Relaxed point defects in SiC (P63mc)

Each is one defect in a periodic cell, named by the atoms that it adds and removes. Nearby atoms may have rearranged, and its site needn't be the most stable one. Unless it was free, the lattice is the bulk crystal's, which may come from another functional.

Au in place of one Si atom (AuC48Si47, charge -1, atomic moments summing to 1.2 μB), loosely relaxed in r2SCAN:
96
Lattice="0 0 10.0763 9.2329 5.3306 0 0 10.6612 0" pbc="T T T"
Si 1.548 2.67 0.002
Si 3.085 5.335 0.007
Si 6.157 5.331 -0.001
Si 3.068 10.664 0.004
Si 9.23 10.651 0.005
Si 4.625 13.33 0.007
C 1.742 2.783 1.841
C 7.478 8.086 1.779
C 9.203 15.759 1.779
C 0 5.317 1.891
C 6.149 5.326 1.885
C 3.094 5.356 1.891
C 1.536 7.97 1.885
C 4.578 8.006 1.885
C 3.066 10.667 1.891
C 6.13 10.671 1.885
C 4.646 13.326 1.891
C 7.683 13.286 1.885
Si 4.617 4.442 2.516
Si 1.562 4.461 2.533
Si 3.072 7.112 2.516
Si 6.122 7.109 2.505
Au 9.216 7.097 2.523
Si 1.528 9.757 2.51
Si 4.601 9.774 2.513
Si 7.675 9.771 2.51
Si 3.105 12.448 2.533
Si 6.155 12.429 2.516
Si 9.226 12.424 2.514
Si 7.68 15.072 2.504
C 3.089 1.784 4.426
C 1.551 4.449 4.426
C 4.622 4.445 4.413
C 0.002 7.103 4.411
C 3.082 7.111 4.41
C 6.162 7.115 4.407
C 1.537 9.773 4.409
C 4.614 9.778 4.41
C 7.692 9.772 4.409
C 6.16 12.441 4.41
C 7.703 15.106 4.406
C 0.037 1.8 4.663
Si 0.003 5.324 5.035
Si 3.086 5.337 5.039
Si 6.166 5.337 5.027
Si 1.542 7.996 5.029
Si 4.62 7.999 5.029
Si 3.074 10.667 5.036
Si 6.156 10.665 5.029
Si 4.625 13.33 5.04
Si 7.699 13.329 5.029
Si 0.011 0.006 5.063
Si 1.562 2.679 5.088
Si 7.704 8.003 5.063
C 4.627 2.671 6.926
C 0 5.327 6.925
C 3.087 5.336 6.926
C 6.158 5.333 6.917
C 1.542 7.987 6.915
C 4.611 7.999 6.915
C 3.076 10.663 6.925
C 6.15 10.668 6.915
C 7.695 13.32 6.915
C 1.569 2.682 6.974
C 7.678 8.008 6.953
C 0.003 10.643 6.953
Si 1.542 0.893 7.57
Si 0.005 3.552 7.569
Si 3.1 3.565 7.574
Si 1.543 6.213 7.555
Si 4.623 6.226 7.554
Si 7.694 6.219 7.556
Si 0.003 8.864 7.551
Si 3.073 8.885 7.553
Si 6.138 8.897 7.551
Si 7.693 11.546 7.553
Si 4.615 11.556 7.555
Si 6.166 14.217 7.554
C 1.541 6.208 9.45
C 4.621 6.226 9.448
C 7.687 6.214 9.439
C 0 8.848 9.42
C 3.066 8.885 9.448
C 6.123 8.901 9.42
C 7.69 11.538 9.448
C 6.164 14.214 9.449
C 1.533 0.886 9.46
C 3.102 3.567 9.452
C 9.228 8.88 9.46
C 4.609 11.556 9.45
Si 7.662 7.997 10.047
Si 9.219 15.962 10.048
Si 1.532 7.985 10.073
Si 4.606 8.003 10.074
Si 6.143 10.66 10.073
Si 7.696 13.313 10.075

Au in place of one Si atom (AuC48Si47, charge +1, atomic moments summing to 1.2 μB), loosely relaxed in r2SCAN:
96
Lattice="0 0 10.0763 9.2329 5.3306 0 0 10.6612 0" pbc="T T T"
C 1.722 2.782 1.811
C 7.505 8.078 1.791
C 9.201 15.787 1.805
C 0.004 5.327 1.888
C 6.15 5.326 1.886
C 3.092 5.352 1.882
C 1.531 7.985 1.881
C 4.589 8.007 1.882
C 3.072 10.667 1.888
C 6.139 10.661 1.879
C 4.636 13.329 1.881
C 7.687 13.296 1.883
Si 4.615 4.443 2.523
Si 1.56 4.486 2.532
Si 3.077 7.113 2.526
Si 6.105 7.091 2.529
Au 9.224 7.106 2.504
Si 1.565 9.751 2.536
Si 4.608 9.772 2.522
Si 7.691 9.809 2.531
Si 3.121 12.436 2.533
Si 6.159 12.432 2.526
Si 9.227 12.433 2.523
Si 7.654 15.062 2.533
C 1.544 4.445 4.418
C 4.618 4.441 4.412
C 0.001 7.103 4.413
C 3.077 7.108 4.412
C 6.151 7.108 4.415
C 1.537 9.77 4.418
C 4.613 9.774 4.413
C 7.694 9.769 4.415
C 3.085 12.44 4.418
C 6.158 12.435 4.411
C 7.692 15.096 4.417
C 0.011 1.773 4.641
Si 0.004 5.329 5.043
Si 3.084 5.334 5.04
Si 6.154 5.328 5.042
Si 1.54 7.99 5.04
Si 4.61 7.999 5.04
Si 3.079 10.663 5.045
Si 6.151 10.662 5.038
Si 4.625 13.327 5.04
Si 7.695 13.318 5.041
Si 1.574 2.682 5.073
Si 7.668 8.006 5.072
Si 9.231 15.958 5.075
C 0.001 5.329 6.926
C 3.083 5.335 6.922
C 6.154 5.33 6.924
C 1.541 7.991 6.923
C 4.61 7.998 6.923
C 3.078 10.663 6.927
C 6.154 10.663 6.921
C 4.625 13.328 6.922
C 7.695 13.319 6.924
C 1.554 2.674 6.954
C 7.685 8.002 6.952
C 0.001 10.647 6.954
Si 0.005 3.559 7.558
Si 3.099 3.564 7.553
Si 1.543 6.216 7.554
Si 4.618 6.223 7.554
Si 7.688 6.213 7.554
Si 0.001 8.866 7.553
Si 3.074 8.886 7.555
Si 6.139 8.894 7.55
Si 1.546 11.549 7.56
Si 7.694 11.545 7.555
Si 4.617 11.553 7.554
Si 6.162 14.213 7.554
C 3.105 3.569 9.435
C 1.541 6.214 9.45
C 4.621 6.226 9.449
C 7.689 6.217 9.446
C -0.001 8.858 9.438
C 3.071 8.889 9.45
C 6.131 8.897 9.434
C 7.694 11.542 9.45
C 4.614 11.554 9.45
C 6.164 14.216 9.449
C 1.54 0.891 9.455
C 0.002 3.556 9.451
Si 1.559 2.68 10.033
Si 7.679 8.003 10.015
Si 9.229 15.978 10.022
Si 0.002 5.331 10.073
Si 3.084 5.338 10.07
Si 6.151 5.328 10.071
Si 1.54 7.99 10.068
Si 4.605 7.999 10.07
Si 3.077 10.663 10.074
Si 6.15 10.666 10.066
Si 4.625 13.329 10.07
Si 7.691 13.316 10.072

Au in place of one Si atom (AuC48Si47, charge +3), relaxed in r2SCAN:
96
Lattice="0 0 10.0763 9.2329 5.3306 0 0 10.6612 0" pbc="T T T"
Si 6.145 5.329 0
C 1.681 2.751 1.828
C 7.514 8.111 1.816
C 0.007 10.461 1.816
C 4.618 2.676 1.884
C 3.084 5.336 1.883
C 6.153 5.334 1.894
C 1.533 7.981 1.88
C 4.588 8.01 1.884
C 3.079 10.662 1.889
C 6.134 10.674 1.88
C 9.229 10.67 1.888
C 7.688 13.303 1.884
Si 4.613 4.446 2.539
Si 3.076 7.113 2.54
Si 6.093 7.093 2.545
Au 9.206 7.1 2.501
Si 1.594 9.738 2.547
Si 4.617 9.773 2.532
Si 7.687 9.845 2.546
Si 6.154 12.442 2.54
Si 9.228 12.445 2.534
Si 7.647 15.065 2.546
Si 1.537 4.508 2.55
Si 3.131 12.41 2.552
C 4.615 4.446 4.421
C 7.688 4.439 4.423
C 1.54 4.453 4.423
C 3.075 7.11 4.419
C 6.144 7.112 4.423
C 1.543 9.77 4.422
C 4.613 9.777 4.419
C 7.687 9.787 4.422
C 3.083 12.44 4.425
C 6.152 12.443 4.419
C 9.231 12.442 4.42
C 0 1.782 4.599
Si 1.538 7.989 5.05
Si 1.592 2.701 5.068
Si 4.624 2.675 5.053
Si 3.085 5.34 5.052
Si 6.147 5.331 5.055
Si 4.603 8.005 5.051
Si 7.636 8.035 5.065
Si 0 10.601 5.066
Si 3.084 10.661 5.056
Si 6.142 10.672 5.05
Si 9.231 10.674 5.054
Si 7.691 13.319 5.05
C 1.538 2.669 6.947
C 4.618 2.67 6.933
C 3.078 5.337 6.931
C 6.151 5.334 6.933
C 9.232 5.334 6.947
C 1.54 7.996 6.931
C 4.609 7.999 6.932
C 7.692 8.001 6.945
C 3.079 10.664 6.932
C 6.152 10.67 6.931
C 9.231 10.668 6.93
C 7.689 13.326 6.931
Si -0.001 3.572 7.55
Si 6.135 8.899 7.546
Si 9.232 14.198 7.546
Si 3.092 3.566 7.55
Si 6.155 3.557 7.561
Si 1.539 6.222 7.56
Si 4.613 6.225 7.562
Si 7.68 6.216 7.553
Si 3.074 8.888 7.56
Si 1.55 11.547 7.552
Si 4.616 11.556 7.56
Si 7.692 11.553 7.56
C 6.131 8.899 9.445
C 9.23 8.894 9.449
C 9.23 14.194 9.445
C 3.091 3.566 9.453
C 6.156 3.558 9.457
C 1.537 6.219 9.453
C 4.617 6.225 9.457
C 7.688 6.22 9.454
C 3.072 8.891 9.454
C 1.543 11.549 9.45
C 7.693 11.549 9.453
C 4.611 11.556 9.453
Si 1.538 2.669 10.004
Si 7.682 8.008 10.005
Si 0.001 10.653 10.005
Si 3.076 5.343 10.072
Si 1.546 7.992 10.068
Si 4.602 7.997 10.072
Si 3.085 10.66 10.073
Si 6.151 10.677 10.068
Si 9.232 10.675 10.072
Si 4.622 13.326 10.073
Si 7.684 13.321 10.072

Au in place of one Si atom (AuC48Si47, charge -3), relaxed in r2SCAN:
96
Lattice="0 0 10.0763 9.2329 5.3306 0 0 10.6612 0" pbc="T T T"
Si 1.556 2.683 0.024
Si 4.622 2.684 0.014
Si 0 5.324 0.014
Si 3.089 5.337 0.014
Si 6.167 5.346 0.014
Si 1.531 7.995 0.014
Si 4.612 8.016 0.014
Si 7.679 8.013 0.023
Si 0 10.653 0.024
Si 3.065 10.676 0.014
Si 6.144 10.667 0.014
Si 7.703 13.327 0.015
C 1.775 2.808 1.8
C 7.461 8.136 1.797
C 9.231 15.734 1.799
C 6.157 5.341 1.893
C 3.101 5.37 1.896
C 1.551 7.965 1.898
C 4.576 8.012 1.896
C 3.073 10.67 1.894
C 6.126 10.699 1.897
C 9.231 10.664 1.894
C 4.657 13.338 1.896
C 7.682 13.299 1.897
Au -0.001 1.786 2.505
Si 3.075 1.807 2.508
Si 1.556 4.436 2.508
Si 4.62 4.451 2.51
Si 3.074 7.115 2.514
Si 6.158 7.138 2.507
Si 1.515 9.771 2.507
Si 4.605 9.784 2.512
Si 7.673 9.765 2.507
Si 6.155 12.444 2.514
Si 9.231 12.435 2.512
Si 7.715 15.105 2.508
C 3.08 1.789 4.417
C 1.543 4.449 4.417
C 7.697 4.447 4.416
C 4.618 4.451 4.414
C -0.001 7.113 4.416
C 3.077 7.116 4.414
C 6.152 7.12 4.416
C 1.534 9.777 4.416
C 4.612 9.782 4.415
C 7.688 9.779 4.416
C 6.156 12.445 4.414
C -0.001 1.785 4.689
Si 4.615 2.671 5.032
Si 0 5.327 5.028
Si 3.075 5.338 5.032
Si 6.165 5.345 5.029
Si 1.54 8.007 5.032
Si 4.618 8.003 5.031
Si 3.067 10.675 5.03
Si 6.157 10.668 5.031
Si 7.694 13.338 5.032
Si 0 0.028 5.064
Si 1.523 2.663 5.064
Si 7.71 7.994 5.064
C 4.625 2.676 6.921
C 0 5.335 6.924
C 3.084 5.344 6.921
C 6.158 5.34 6.925
C 1.54 7.994 6.921
C 4.608 8.007 6.921
C 3.074 10.672 6.926
C 6.149 10.676 6.92
C 7.693 13.325 6.922
C 1.566 2.69 6.965
C 7.667 8.021 6.965
C 0 10.639 6.965
Si 1.535 0.9 7.576
Si 0.001 3.558 7.577
Si 3.097 3.572 7.568
Si 6.163 3.563 7.559
Si 1.542 6.221 7.56
Si 4.62 6.232 7.56
Si 7.699 6.231 7.575
Si 0.001 8.873 7.568
Si 3.072 8.893 7.558
Si 6.138 8.904 7.568
Si 4.614 11.563 7.559
Si 7.693 11.552 7.561
C 3.113 3.581 9.429
C 0.002 8.857 9.428
C 6.124 8.912 9.428
C 1.541 0.897 9.457
C 0.002 3.563 9.458
C 6.169 3.564 9.453
C 1.544 6.218 9.454
C 4.625 6.237 9.454
C 7.694 6.227 9.456
C 3.067 8.894 9.453
C 7.691 11.549 9.454
C 4.611 11.567 9.453

Au in place of one Si atom (AuC48Si47, charge -2, atomic moments summing to 0.6 μB), relaxed in r2SCAN:
96
Lattice="0 0 10.0763 9.2329 5.3306 0 0 10.6612 0" pbc="T T T"
Si 1.564 2.683 0.008
Si 4.626 2.676 0
Si 0.003 5.319 0.001
Si 3.092 5.334 0.001
Si 6.164 5.335 -0.001
Si 4.612 8.008 0.001
Si 3.068 10.671 0.002
Si 7.701 13.317 0.002
C 1.769 2.809 1.797
C 7.483 8.09 1.778
C 9.2 15.757 1.792
C 0.004 5.322 1.885
C 6.154 5.329 1.883
C 3.101 5.371 1.885
C 1.541 7.974 1.884
C 4.585 8.01 1.885
C 3.068 10.672 1.887
C 6.134 10.673 1.884
C 4.66 13.328 1.884
C 7.686 13.291 1.886
Au 0.018 1.787 2.504
Si 3.091 1.808 2.506
Si 1.571 4.446 2.505
Si 4.619 4.445 2.505
Si 3.078 7.117 2.509
Si 6.141 7.113 2.507
Si 1.522 9.765 2.509
Si 4.602 9.778 2.508
Si 7.683 9.765 2.505
Si 6.161 12.431 2.509
Si 9.229 12.426 2.507
Si 7.69 15.082 2.51
C 3.083 1.785 4.41
C 1.549 4.442 4.41
C 4.622 4.444 4.405
C 0.002 7.101 4.406
C 3.079 7.112 4.405
C 6.157 7.113 4.409
C 1.532 9.774 4.41
C 4.612 9.776 4.407
C 7.694 9.764 4.407
C 6.161 12.434 4.405
C 7.698 15.098 4.41
C 0.009 1.773 4.677
Si 0.006 5.318 5.024
Si 3.08 5.332 5.025
Si 6.167 5.335 5.024
Si 1.54 7.999 5.024
Si 4.619 7.998 5.026
Si 3.069 10.671 5.024
Si 6.159 10.658 5.024
Si 4.621 13.326 5.024
Si 7.698 13.325 5.026
Si 1.533 2.66 5.067
Si 9.231 5.346 5.068
Si 7.711 7.982 5.065
C 0.003 5.328 6.917
C 3.09 5.339 6.912
C 6.159 5.332 6.916
C 1.542 7.987 6.913
C 4.611 8.001 6.913
C 3.076 10.665 6.918
C 6.152 10.666 6.912
C 4.63 13.331 6.911
C 7.696 13.317 6.914
C 1.572 2.684 6.961
C 7.673 8.011 6.959
C 0.003 10.631 6.96
Si 1.546 6.214 7.549
Si 3.073 8.887 7.549
Si 7.696 11.543 7.55
Si 4.616 11.557 7.548
Si 6.167 14.216 7.55
Si 1.539 0.894 7.566
Si 0.008 3.552 7.564
Si 3.104 3.568 7.559
Si 4.624 6.226 7.551
Si 7.7 6.22 7.56
Si 0.004 8.865 7.558
Si 6.141 8.896 7.556
C 0.006 3.554 9.449
C 3.117 3.576 9.422
C 1.546 6.212 9.444
C 4.627 6.232 9.445
C 7.693 6.219 9.442
C 0.003 8.851 9.425
C 3.069 8.889 9.444
C 6.128 8.904 9.422
C 7.694 11.54 9.445
C 4.613 11.559 9.444
C 6.171 14.218 9.444
C 1.54 0.894 9.453
Si 1.535 7.989 10.075
Si 7.68 8.003 10.059
Si 6.146 10.662 10.073
Si 9.229 15.978 10.066

Au in place of one Si atom (AuC48Si47, atomic moments summing to 1.8 μB), relaxed in r2SCAN:
96
Lattice="0 0 10.0763 9.2329 5.3306 0 0 10.6612 0" pbc="T T T"
Si 0.002 5.326 0.001
Si 6.158 5.331 0.002
Si 3.074 10.664 0.001
C 1.736 2.779 1.808
C 7.49 8.114 1.805
C 0.001 10.427 1.806
C 0 5.326 1.889
C 3.098 5.348 1.884
C 6.16 5.333 1.891
C 1.543 7.966 1.884
C 4.586 8.006 1.885
C 3.073 10.663 1.889
C 6.131 10.68 1.884
C 4.641 13.335 1.884
C 7.687 13.295 1.885
Si 4.621 4.444 2.519
Si 1.557 4.473 2.522
Si 3.076 7.107 2.519
Si 6.117 7.11 2.521
Au 9.227 7.106 2.51
Si 1.558 9.738 2.522
Si 4.608 9.775 2.517
Si 7.673 9.806 2.521
Si 3.114 12.438 2.522
Si 6.154 12.437 2.519
Si 9.23 12.43 2.517
Si 7.677 15.069 2.522
C 3.082 1.779 4.414
C 1.544 4.444 4.415
C 4.619 4.443 4.412
C -0.001 7.103 4.412
C 3.076 7.109 4.41
C 6.15 7.11 4.414
C 1.537 9.769 4.414
C 4.613 9.774 4.412
C 7.69 9.773 4.413
C 6.155 12.436 4.41
C 7.693 15.097 4.414
C 9.232 7.106 4.65
Si 0 5.327 5.037
Si 3.084 5.335 5.036
Si 6.158 5.332 5.039
Si 1.538 7.991 5.036
Si 4.611 7.998 5.037
Si 3.076 10.662 5.037
Si 6.152 10.662 5.036
Si 4.623 13.329 5.036
Si 7.693 13.319 5.037
Si 1.561 2.678 5.068
Si 7.671 8.008 5.07
Si 9.232 15.965 5.07
C 0.001 5.328 6.924
C 3.083 5.335 6.92
C 6.156 5.33 6.925
C 1.539 7.99 6.92
C 4.609 7.998 6.922
C 3.076 10.663 6.924
C 6.15 10.664 6.92
C 4.623 13.328 6.92
C 7.693 13.318 6.922
C 1.554 2.674 6.952
C 7.68 8.003 6.955
C 0 10.645 6.955
Si 0.001 3.557 7.562
Si 3.097 3.564 7.554
Si 1.542 6.216 7.555
Si 4.62 6.224 7.555
Si 7.691 6.216 7.563
Si 0 8.864 7.556
Si 3.072 8.885 7.554
Si 6.138 8.894 7.555
Si 1.543 11.549 7.562
Si 7.693 11.543 7.555
Si 4.615 11.553 7.554
Si 6.161 14.214 7.555
C 3.105 3.569 9.434
C 1.543 6.212 9.449
C 0 8.855 9.435
C 3.069 8.889 9.449
C 6.13 8.899 9.434
C 7.694 11.539 9.449
C 4.612 11.556 9.448
C 1.539 0.89 9.453
C 0.001 3.553 9.453
C 4.623 6.227 9.45
C 7.695 6.219 9.455
C 6.165 14.216 9.45
Si 1.559 2.677 10.042
Si 7.674 8.008 10.043
Si 0.001 10.638 10.043
Si 4.625 2.669 10.074
Si 3.086 5.336 10.074
Si 1.539 7.986 10.073
Si 4.605 8.002 10.075
Si 6.146 10.666 10.073
Si 7.694 13.313 10.075

Au in place of one Si atom (AuC48Si47, charge +2, atomic moments summing to 0.6 μB), loosely relaxed in r2SCAN:
96
Lattice="0 0 10.0763 9.2329 5.3306 0 0 10.6612 0" pbc="T T T"
C 1.715 2.771 1.782
C 7.519 8.097 1.824
C 9.23 15.792 1.83
C 0.003 5.334 1.885
C 3.094 5.345 1.875
C 6.158 5.331 1.89
C 1.537 7.982 1.88
C 4.595 8.007 1.883
C 3.081 10.662 1.886
C 6.14 10.668 1.878
C 4.633 13.333 1.875
C 7.692 13.302 1.884
Au 0.015 1.787 2.509
Si 4.619 4.444 2.525
Si 1.555 4.494 2.524
Si 3.081 7.11 2.531
Si 6.105 7.092 2.543
Si 1.589 9.741 2.545
Si 4.617 9.771 2.527
Si 7.692 9.832 2.542
Si 3.13 12.426 2.524
Si 6.16 12.438 2.531
Si 9.231 12.439 2.527
Si 7.656 15.065 2.545
C 1.538 4.443 4.407
C 4.615 4.441 4.412
C 3.072 7.106 4.413
C 6.139 7.105 4.422
C 1.537 9.766 4.423
C 4.611 9.772 4.415
C 7.688 9.773 4.421
C 3.078 12.436 4.408
C 6.152 12.433 4.413
C 9.23 12.433 4.416
C 7.684 15.088 4.423
C 9.199 7.084 4.615
Si 1.572 2.683 5.05
Si 0 5.331 5.046
Si 3.082 5.332 5.039
Si 1.535 7.985 5.046
Si 4.602 8 5.046
Si 3.078 10.66 5.047
Si 6.145 10.662 5.045
Si 4.621 13.328 5.038
Si 7.69 13.311 5.047
Si 6.147 5.324 5.05
Si 7.638 8.014 5.073
Si 9.222 15.932 5.075
C 1.538 2.664 6.934
C 0.001 5.329 6.925
C 3.08 5.335 6.918
C 6.154 5.329 6.93
C 1.538 7.991 6.928
C 4.609 7.998 6.929
C 3.076 10.662 6.926
C 6.151 10.662 6.927
C 4.622 13.325 6.918
C 7.692 13.318 6.929
C 7.685 7.998 6.952
C 9.231 15.98 6.953
Si 3.097 3.564 7.536
Si 0 3.562 7.55
Si 1.541 6.216 7.554
Si 4.617 6.222 7.555
Si 7.685 6.213 7.558
Si 3.074 8.885 7.556
Si 6.138 8.893 7.552
Si 1.545 11.544 7.551
Si 7.694 11.544 7.556
Si 4.615 11.552 7.553
Si 6.158 14.212 7.555
Si 9.232 14.195 7.553
C 0.007 3.56 9.445
C 3.105 3.57 9.421
C 1.543 6.216 9.448
C 4.625 6.225 9.45
C 6.138 8.896 9.449
C 1.548 11.552 9.447
C 4.615 11.554 9.448
C 7.695 6.219 9.457
C 0.001 8.863 9.45
C 3.075 8.889 9.45
C 7.697 11.544 9.45
C 6.165 14.218 9.45
Si 1.566 2.681 10.002
Si 7.694 8.006 10.017
Si 0.008 10.656 10.019
Si 0.004 5.338 10.07
Si 3.086 5.339 10.062
Si 6.152 5.328 10.075
Si 1.548 7.99 10.068
Si 4.607 7.996 10.072
Si 3.085 10.661 10.071
Si 6.154 10.673 10.067
Si 4.627 13.329 10.062
Si 7.689 13.318 10.073
